Relaxed structures: Pm-3m LaCd(100) on Fm-3m TaN(100)

5 cells of LaCd(100) on 8 of TaN(100), with [02-1] along [001]; the film is strained by +0.5% and +0.5% in the plane and −0.9% along its normal. The learned potential PET-MAD placed the film on the substrate, for up to three pairs of terminations. DFT then relaxed up to 6 Å on each side of the interface, with the rest of the substrate held and the rest of the film rigid, and the same atoms of each slab alone.

The interface (15 Cd, 15 La, 48 N and 48 Ta atoms), relaxed in r2SCAN+rVV10:
126
Lattice="6.2063 6.2063 0 -6.2063 6.2063 0 0 0 38.4" pbc="T T F"
N -0.277 3.003 7.422
N 2.826 3.003 7.422
N -3.381 6.106 7.422
N -0.277 6.106 7.422
N 2.826 6.106 7.422
N 5.929 6.106 7.422
N -0.277 9.209 7.422
N 2.826 9.209 7.422
Ta 1.272 1.448 7.783
Ta -1.831 4.551 7.783
Ta 1.272 4.551 7.783
Ta 4.376 4.551 7.783
Ta -1.831 7.654 7.783
Ta 1.272 7.654 7.783
Ta 4.376 7.654 7.783
Ta 1.272 10.757 7.783
Ta -0.238 3.025 9.708
Ta 2.865 3.025 9.708
Ta -3.341 6.128 9.708
Ta -0.238 6.128 9.708
Ta 2.865 6.128 9.708
Ta 5.969 6.128 9.708
Ta -0.238 9.231 9.708
Ta 2.865 9.231 9.708
N 1.314 1.476 9.959
N -1.789 4.58 9.959
N 1.314 4.58 9.959
N 4.418 4.579 9.959
N -1.789 7.683 9.959
N 1.314 7.683 9.959
N 4.418 7.683 9.959
N 1.314 10.786 9.959
N -0.301 3.011 11.963
N 2.802 3.011 11.963
N -3.404 6.114 11.963
N -0.301 6.114 11.963
N 2.802 6.114 11.963
N 5.905 6.114 11.963
N -0.301 9.217 11.963
N 2.802 9.217 11.963
Ta 1.259 1.462 12.174
Ta -1.844 4.565 12.174
Ta 1.259 4.565 12.174
Ta 4.362 4.565 12.174
Ta -1.844 7.668 12.174
Ta 1.259 7.668 12.174
Ta 4.362 7.668 12.174
Ta 1.259 10.771 12.174
Ta -0.046 3.073 14.142
Ta 3.093 3.14 14.119
Ta -3.124 3.152 14.124
Ta -3.137 6.166 14.139
Ta -0.027 6.214 14.148
Ta 3.069 6.159 14.142
Ta 6.171 6.237 14.146
Ta -0.058 9.256 14.142
N 1.534 1.556 14.394
N 1.485 4.634 14.446
N -1.623 7.732 14.429
N 4.581 7.747 14.416
N 1.534 7.751 14.401
N 1.466 10.834 14.406
N -1.57 4.658 14.467
N 4.64 4.66 14.461
N -0.109 3.041 16.45
N 3.074 3.144 16.357
N 2.954 6.15 16.444
N -3.248 6.15 16.42
N 6.168 6.233 16.412
N -0.144 9.218 16.42
N 3.049 9.303 16.381
N -0.053 6.219 16.511
Ta 1.539 1.609 16.591
Ta -1.755 7.724 16.629
Ta 4.487 7.735 16.624
Ta 1.498 7.796 16.607
Ta 1.472 10.765 16.598
Ta 1.453 4.54 16.659
Ta -1.631 4.642 16.664
Ta 4.568 4.615 16.662
Ta 5.977 6.071 18.54
Ta 2.98 3.04 18.619
Ta -3.084 3.222 18.602
Ta -3.075 6.106 18.643
Ta 3.201 6.106 18.633
Ta 0 9.469 18.6
N 1.399 1.473 18.682
Ta -0.243 3.157 18.663
Ta -0.2 6.08 18.705
N 1.52 7.731 18.697
N -1.554 7.789 18.81
N 1.47 4.636 18.877
N -4.708 4.742 18.922
N 4.552 7.742 18.945
N -1.643 10.73 19.097
N -1.673 4.615 19.438
La -5.131 7.162 21.099
La 2.016 7.86 21.166
La -1.514 8.576 21.254
La 1.647 4.516 21.387
La -2.106 4.797 21.724
Cd 4.379 5.506 23.159
Cd 1.138 10.409 23.267
Cd -0.798 2.479 23.412
Cd 0.059 6.59 23.61
Cd -3.44 7.638 23.744
La 2.729 7.757 25.192
La 1.551 4.104 25.257
La -2.286 5.087 25.32
La -1.018 9.082 25.368
La 0.246 0.28 25.483
Cd -0.997 2.779 27.282
Cd 3.968 5.261 27.282
Cd 0.244 6.502 27.282
Cd -3.479 7.744 27.282
Cd 1.486 10.226 27.282
La 0.239 0.285 29.228
La 1.481 4.008 29.228
La -2.243 5.25 29.228
La 2.722 7.732 29.228
La -1.002 8.974 29.228
Cd -0.999 2.767 31.028
Cd 3.966 5.25 31.028
Cd 0.242 6.491 31.028
Cd -3.482 7.732 31.028
Cd 1.483 10.215 31.028

The strained slab of Pm-3m LaCd(100) alone (15 Cd and 15 La atoms), relaxed in r2SCAN+rVV10:
30
Lattice="6.2063 6.2063 0 -6.2063 6.2063 0 0 0 22.4" pbc="T T F"
La 0.002 0.19 6.569
La 1.243 3.914 6.569
La -2.48 5.155 6.569
La 2.485 7.638 6.569
La -1.239 8.879 6.569
Cd -1.239 2.672 8.28
Cd 3.726 5.154 8.28
Cd 0.002 6.396 8.28
Cd -3.721 7.637 8.28
Cd 1.244 10.119 8.28
La 0.003 0.188 10.201
La 1.244 3.912 10.201
La -2.48 5.154 10.201
La 2.485 7.636 10.201
La -1.238 8.877 10.201
Cd -1.238 2.673 12.141
Cd 3.727 5.156 12.141
Cd 0.003 6.397 12.141
Cd -3.721 7.638 12.141
Cd 1.244 10.121 12.141
La -0.002 0.179 14.086
La 1.239 3.903 14.086
La -2.485 5.144 14.086
La 2.48 7.627 14.086
La -1.243 8.868 14.086
Cd -1.241 2.662 15.887
Cd 3.724 5.144 15.887
Cd 0 6.385 15.887
Cd -3.723 7.627 15.887
Cd 1.242 10.109 15.887

The interface (15 Cd, 15 La, 48 N and 48 Ta atoms), relaxed in r2SCAN+rVV10:
126
Lattice="6.2063 6.2063 0 -6.2063 6.2063 0 0 0 35.84" pbc="T T F"
N -0.277 3.003 6.55
N 2.826 3.003 6.55
N -3.381 6.106 6.55
N -0.277 6.106 6.55
N 2.826 6.106 6.55
N 5.929 6.106 6.55
N -0.277 9.209 6.55
N 2.826 9.209 6.55
Ta 1.272 1.448 6.911
Ta -1.831 4.551 6.911
Ta 1.272 4.551 6.911
Ta 4.376 4.551 6.911
Ta -1.831 7.654 6.911
Ta 1.272 7.654 6.911
Ta 4.376 7.654 6.911
Ta 1.272 10.757 6.911
Ta -0.238 3.025 8.836
Ta 2.865 3.025 8.836
Ta -3.341 6.128 8.836
Ta -0.238 6.128 8.836
Ta 2.865 6.128 8.836
Ta 5.969 6.128 8.836
Ta -0.238 9.231 8.836
Ta 2.865 9.231 8.836
N 1.314 1.476 9.088
N -1.789 4.58 9.088
N 1.314 4.58 9.088
N 4.418 4.579 9.088
N -1.789 7.683 9.088
N 1.314 7.683 9.088
N 4.418 7.683 9.088
N 1.314 10.786 9.088
N -0.301 3.011 11.091
N 2.802 3.011 11.091
N -3.404 6.114 11.091
N -0.301 6.114 11.091
N 2.802 6.114 11.091
N 5.905 6.114 11.091
N -0.301 9.217 11.091
N 2.802 9.217 11.091
Ta 1.259 1.462 11.302
Ta -1.844 4.565 11.302
Ta 1.259 4.565 11.302
Ta 4.362 4.565 11.302
Ta -1.844 7.668 11.302
Ta 1.259 7.668 11.302
Ta 4.362 7.668 11.302
Ta 1.259 10.771 11.302
Ta -0.062 3.14 13.266
Ta -0.06 6.1 13.283
Ta -3.143 6.174 13.295
Ta 3.074 6.176 13.281
Ta -3.128 9.168 13.275
Ta 3.054 9.209 13.293
Ta -0.056 9.321 13.268
Ta -0.038 12.279 13.282
N 1.428 1.499 13.467
N 1.56 4.596 13.507
N 1.446 7.699 13.478
N 4.654 7.7 13.493
N -1.668 4.603 13.56
N 4.55 4.585 13.56
N -1.561 7.686 13.595
N 1.532 10.794 13.619
N -0.24 3.145 15.469
N -0.055 6.06 15.532
N -3.279 6.226 15.54
N 2.984 6.148 15.6
Ta 1.332 7.711 15.65
N -3.163 9.177 15.585
N 3.012 9.177 15.58
N -0.1 9.273 15.571
N -0.071 12.316 15.573
Ta 1.335 1.574 15.665
Ta 1.422 4.434 15.665
Ta 4.666 7.704 15.664
Ta 4.563 4.571 15.79
Ta -1.756 4.669 15.792
Ta -1.598 7.662 15.811
Ta 1.472 10.759 15.843
Ta -0.015 2.929 17.681
Ta -0.258 6.112 17.739
N -4.695 7.621 17.729
N 1.483 7.667 17.656
Ta -3.137 3.151 17.815
Ta 3.124 3.196 17.811
N 1.448 4.66 17.791
Ta 3.175 6.014 17.775
N 4.563 7.666 17.814
Ta -0.238 9.322 17.842
Ta -0.153 12.179 17.833
Ta -3.152 6.031 17.865
N -1.545 4.483 17.995
N -1.746 7.717 18.1
N 1.433 10.72 18.152
N 4.583 4.596 18.711
Cd 1.198 7.397 19.971
Cd 1.605 3.84 20.315
Cd 0.566 1.119 20.382
Cd -1.453 4.724 20.397
La -2.087 7.857 20.724
Cd 3.786 8.126 20.661
La 1.563 10.555 20.823
La 4.584 5.005 21.104
La 0.773 6.024 22.587
La -0.202 2.989 22.738
Cd -2.34 5.381 23.309
Cd 2.793 3.663 23.622
Cd -5.141 6.304 23.611
Cd -0.341 8.976 23.64
Cd 3.46 7.53 23.731
La -0.2 2.61 25.731
La 4.765 5.092 25.731
La 1.041 6.334 25.731
La -2.683 7.575 25.731
La 2.282 10.057 25.731
Cd 2.284 3.848 27.729
Cd -1.44 5.089 27.729
Cd -5.164 6.331 27.729
Cd 3.525 7.572 27.729
Cd -0.199 8.813 27.729
La -0.2 2.602 29.459
La 4.766 5.085 29.459
La 1.042 6.326 29.459
La -2.682 7.567 29.459
La 2.283 10.05 29.459

The strained slab of Pm-3m LaCd(100) alone (15 Cd and 15 La atoms), relaxed in r2SCAN+rVV10:
30
Lattice="6.2063 6.2063 0 -6.2063 6.2063 0 0 0 22.4" pbc="T T F"
Cd 2.209 3.924 6.398
Cd -1.514 5.165 6.398
Cd -5.238 6.406 6.398
Cd 3.451 7.647 6.398
Cd -0.273 8.889 6.398
La -0.273 2.682 8.272
La 4.692 5.165 8.272
La 0.968 6.406 8.272
La -2.756 7.647 8.272
La 2.209 10.13 8.272
Cd 2.209 3.924 10.258
Cd -1.514 5.166 10.258
Cd -5.238 6.407 10.258
Cd 3.451 7.648 10.258
Cd -0.273 8.889 10.258
La -0.274 2.684 12.161
La 4.691 5.166 12.161
La 0.968 6.407 12.161
La -2.756 7.649 12.161
La 2.209 10.131 12.161
Cd 2.21 3.922 14.159
Cd -1.514 5.163 14.159
Cd -5.237 6.404 14.159
Cd 3.451 7.646 14.159
Cd -0.272 8.887 14.159
La -0.273 2.676 15.888
La 4.692 5.158 15.888
La 0.968 6.399 15.888
La -2.756 7.641 15.888
La 2.209 10.123 15.888
